Relaxed structures: Cmcm NbB(010) on F-43m GaAs(110)

9 cells of NbB(010) on 4 of GaAs(110), with [10-3] along [1-1-1]; the film is strained by −0.9% and −2.8% in the plane and +1.0% along its normal. The learned potential PET-MAD placed the film on the substrate, for up to three pairs of terminations. DFT then relaxed up to 6 Å on each side of the interface, with the rest of the substrate held and the rest of the film rigid, and the same atoms of each slab alone.

The interface (48 As, 54 B, 48 Ga and 54 Nb atoms), relaxed in r2SCAN+rVV10:
204
Lattice="7.9899 5.6497 0 -7.9899 5.6497 0 0 0 50.4" pbc="T T F"
As -0.008 1.229 7.391
As -4.003 6.878 7.391
As -0.008 6.878 7.391
As 3.987 6.878 7.391
Ga -2.005 2.421 8.06
Ga 1.99 2.421 8.06
Ga -2.005 8.071 8.06
Ga 1.99 8.071 8.06
Ga -0.001 0.015 9.545
Ga -3.996 5.665 9.545
Ga -0.001 5.665 9.545
Ga 3.994 5.665 9.545
As -5.995 4.246 9.645
As -2 4.246 9.645
As 1.995 4.246 9.645
As 5.99 4.246 9.645
As -0.001 1.387 11.611
Ga -1.998 2.811 11.642
Ga 1.997 2.811 11.642
As -3.996 7.037 11.611
As -0.001 7.037 11.611
As 3.994 7.037 11.611
Ga -1.998 8.46 11.642
Ga 1.997 8.46 11.642
Ga 0 0 13.624
As -5.992 4.237 13.624
As -1.998 4.237 13.624
As 1.998 4.237 13.624
As 5.992 4.237 13.624
Ga -3.995 5.65 13.624
Ga 0 5.65 13.624
Ga 3.995 5.65 13.624
As 0 1.412 15.621
Ga -1.998 2.825 15.621
Ga 1.998 2.825 15.621
As -3.995 7.062 15.621
As 0 7.062 15.621
As 3.995 7.062 15.621
Ga -1.998 8.475 15.621
Ga 1.997 8.475 15.621
Ga 0 0 17.619
As -5.992 4.237 17.619
As -1.998 4.237 17.619
As 1.998 4.237 17.619
As 5.992 4.237 17.619
Ga -3.995 5.65 17.619
Ga 0 5.65 17.619
Ga 3.995 5.65 17.619
As 0 1.412 19.616
Ga -1.998 2.825 19.616
Ga 1.998 2.825 19.616
As -3.995 7.062 19.616
As 0 7.062 19.616
As 3.995 7.062 19.616
Ga -1.998 8.475 19.616
Ga 1.997 8.475 19.616
Ga 0 0 21.614
As -5.992 4.237 21.614
As -1.998 4.237 21.614
As 1.998 4.237 21.614
As 5.992 4.237 21.614
Ga -3.995 5.65 21.614
Ga 0 5.65 21.614
Ga 3.995 5.65 21.614
As 0 1.412 23.611
Ga -1.998 2.825 23.611
Ga 1.998 2.825 23.611
As -3.995 7.062 23.611
As 0 7.062 23.611
As 3.995 7.062 23.611
Ga -1.998 8.475 23.611
Ga 1.997 8.475 23.611
As 1.985 4.311 25.54
Ga 4.039 5.588 25.543
As -2.032 4.212 25.639
Ga -0.063 5.641 25.585
Ga -7.932 5.652 25.611
Ga -3.992 5.673 25.625
As -1.93 9.891 25.619
As 2.014 9.855 25.636
As 0.077 1.536 27.546
As -3.929 7.223 27.525
Ga 1.941 8.286 27.543
Ga -2.071 2.754 27.619
Ga 2.061 2.998 27.555
As 3.979 6.912 27.552
As -0.066 6.894 27.657
Ga -1.865 8.596 27.704
Ga -4.312 5.948 29.54
As 2.208 9.618 29.517
Ga 0.76 0.814 29.736
Ga 3.711 6.401 29.933
As -2.219 3.295 30.043
As 2.147 3.707 29.989
Ga -0.552 5.998 29.954
As -1.546 9.783 29.979
Nb 3.463 8.509 31.633
Nb -0.087 3.475 31.702
Nb 4.336 4.086 31.696
Nb -2.726 5.358 31.695
Nb 1.671 5.949 31.703
Nb 6.121 6.596 31.654
Nb -5.44 7.289 31.707
Nb -1.018 7.871 31.743
Nb 0.729 10.322 31.661
B -4.988 5.047 32.545
B 1.222 8.153 32.546
B 0.334 1.274 32.572
B -2.318 3.15 32.626
B 2.114 3.795 32.647
B -0.535 5.639 32.607
B 3.911 6.285 32.57
B -3.216 7.559 32.566
B -1.443 10.074 32.643
B 1.225 2.526 33.515
B -1.429 4.401 33.518
B 3.011 5.045 33.508
B 7.442 5.673 33.509
B -4.098 6.292 33.488
B 0.346 6.912 33.502
B 4.79 7.54 33.487
B -2.327 8.807 33.522
B 2.115 9.429 33.457
Nb -0.99 2.206 34.313
Nb 3.449 2.838 34.321
Nb -3.657 4.096 34.302
Nb 0.786 4.725 34.332
Nb 5.222 5.358 34.316
Nb -6.32 5.974 34.292
Nb -1.878 6.601 34.31
Nb 2.569 7.242 34.288
Nb -0.094 9.117 34.314
Nb 1.231 2.523 36.165
Nb -1.436 4.408 36.167
Nb 3.005 5.041 36.167
Nb 7.445 5.664 36.17
Nb -4.099 6.291 36.163
Nb 0.345 6.921 36.165
Nb 4.781 7.547 36.168
Nb -2.321 8.803 36.165
Nb 2.118 9.43 36.161
B -0.989 2.211 36.932
B 3.45 2.839 36.932
B -3.652 4.095 36.932
B 0.787 4.722 36.932
B 5.226 5.35 36.932
B -6.316 5.978 36.932
B -1.877 6.606 36.932
B 2.562 7.233 36.932
B -0.101 9.117 36.932
B -0.101 3.468 37.944
B 4.337 4.096 37.944
B -2.765 5.351 37.944
B 1.674 5.979 37.944
B 6.113 6.607 37.944
B -5.428 7.235 37.944
B -0.989 7.862 37.944
B 3.45 8.49 37.944
B 0.786 10.373 37.944
Nb 0.342 1.271 38.721
Nb -2.321 3.154 38.721
Nb 2.118 3.782 38.721
Nb -4.984 5.037 38.721
Nb -0.545 5.665 38.721
Nb 3.893 6.293 38.721
Nb -3.209 7.549 38.721
Nb 1.23 8.176 38.721
Nb -1.433 10.059 38.721
Nb -0.1 3.465 40.549
Nb 4.338 4.093 40.549
Nb -2.764 5.348 40.549
Nb 1.675 5.976 40.549
Nb 6.114 6.604 40.549
Nb -5.427 7.232 40.549
Nb -0.988 7.859 40.549
Nb 3.451 8.487 40.549
Nb 0.787 10.37 40.549
B 0.343 1.268 41.333
B -2.32 3.151 41.333
B 2.119 3.779 41.333
B -4.983 5.035 41.333
B -0.545 5.662 41.333
B 3.894 6.29 41.333
B -3.208 7.545 41.333
B 1.231 8.173 41.333
B -1.433 10.056 41.333
B 1.23 2.522 42.292
B -1.433 4.406 42.292
B 3.006 5.033 42.292
B 7.445 5.661 42.292
B -4.096 6.289 42.292
B 0.342 6.917 42.292
B 4.781 7.544 42.292
B -2.321 8.8 42.292
B 2.118 9.428 42.292
Nb -0.991 2.209 43.075
Nb 3.448 2.837 43.075
Nb -3.654 4.092 43.075
Nb 0.785 4.72 43.075
Nb 5.223 5.348 43.075
Nb -6.318 5.976 43.075
Nb -1.879 6.603 43.075
Nb 2.56 7.231 43.075
Nb -0.103 9.114 43.075

The strained slab of Cmcm NbB(010) alone (54 B and 54 Nb atoms), relaxed in r2SCAN+rVV10:
108
Lattice="7.9899 5.6497 0 -7.9899 5.6497 0 0 0 25.6" pbc="T T F"
Nb -0.064 3.488 7.105
Nb 4.375 4.116 7.105
Nb -2.728 5.372 7.105
Nb 1.711 5.999 7.105
Nb 6.15 6.627 7.105
Nb -5.391 7.255 7.105
Nb -0.952 7.883 7.105
Nb 3.487 8.51 7.105
Nb 0.823 10.394 7.105
B 0.38 1.291 7.915
B -2.284 3.174 7.915
B 2.155 3.802 7.915
B -4.947 5.058 7.915
B -0.508 5.685 7.915
B 3.931 6.313 7.915
B -3.172 7.569 7.915
B 1.267 8.196 7.915
B -1.396 10.08 7.915
B 1.267 2.547 8.835
B -1.396 4.43 8.835
B 3.043 5.058 8.835
B 7.482 5.685 8.835
B -4.059 6.313 8.835
B 0.38 6.941 8.835
B 4.818 7.569 8.835
B -2.284 8.824 8.835
B 2.155 9.452 8.835
Nb -0.952 2.233 9.66
Nb 3.487 2.861 9.66
Nb -3.615 4.116 9.66
Nb 0.823 4.744 9.66
Nb 5.262 5.372 9.66
Nb -6.279 5.999 9.66
Nb -1.84 6.627 9.66
Nb 2.599 7.255 9.66
Nb -0.064 9.138 9.66
Nb 1.268 2.547 11.536
Nb -1.396 4.43 11.536
Nb 3.043 5.058 11.536
Nb 7.482 5.685 11.536
Nb -4.059 6.313 11.536
Nb 0.38 6.941 11.536
Nb 4.819 7.569 11.536
Nb -2.284 8.824 11.536
Nb 2.155 9.452 11.536
B -0.952 2.232 12.295
B 3.487 2.86 12.295
B -3.615 4.116 12.295
B 0.824 4.743 12.295
B 5.263 5.371 12.295
B -6.278 5.999 12.295
B -1.839 6.627 12.295
B 2.599 7.254 12.295
B -0.064 9.138 12.295
B -0.064 3.489 13.306
B 4.375 4.117 13.306
B -2.727 5.372 13.306
B 1.711 6 13.306
B 6.15 6.628 13.306
B -5.391 7.256 13.306
B -0.952 7.883 13.306
B 3.487 8.511 13.306
B 0.824 10.394 13.306
Nb 0.379 1.292 14.084
Nb -2.284 3.175 14.084
Nb 2.155 3.803 14.084
Nb -4.947 5.059 14.084
Nb -0.508 5.686 14.084
Nb 3.931 6.314 14.084
Nb -3.172 7.57 14.084
Nb 1.267 8.197 14.084
Nb -1.396 10.081 14.084
Nb -0.063 3.486 15.912
Nb 4.376 4.114 15.912
Nb -2.727 5.369 15.912
Nb 1.712 5.997 15.912
Nb 6.151 6.625 15.912
Nb -5.39 7.253 15.912
Nb -0.951 7.88 15.912
Nb 3.488 8.508 15.912
Nb 0.824 10.391 15.912
B 0.38 1.289 16.695
B -2.283 3.172 16.695
B 2.156 3.8 16.695
B -4.946 5.056 16.695
B -0.507 5.683 16.695
B 3.931 6.311 16.695
B -3.171 7.567 16.695
B 1.268 8.194 16.695
B -1.395 10.078 16.695
B 1.268 2.543 17.654
B -1.396 4.427 17.654
B 3.043 5.054 17.654
B 7.482 5.682 17.654
B -4.059 6.31 17.654
B 0.38 6.938 17.654
B 4.819 7.565 17.654
B -2.284 8.821 17.654
B 2.155 9.448 17.654
Nb -0.954 2.23 18.437
Nb 3.485 2.858 18.437
Nb -3.617 4.113 18.437
Nb 0.822 4.741 18.437
Nb 5.261 5.369 18.437
Nb -6.28 5.997 18.437
Nb -1.842 6.624 18.437
Nb 2.597 7.252 18.437
Nb -0.066 9.135 18.437
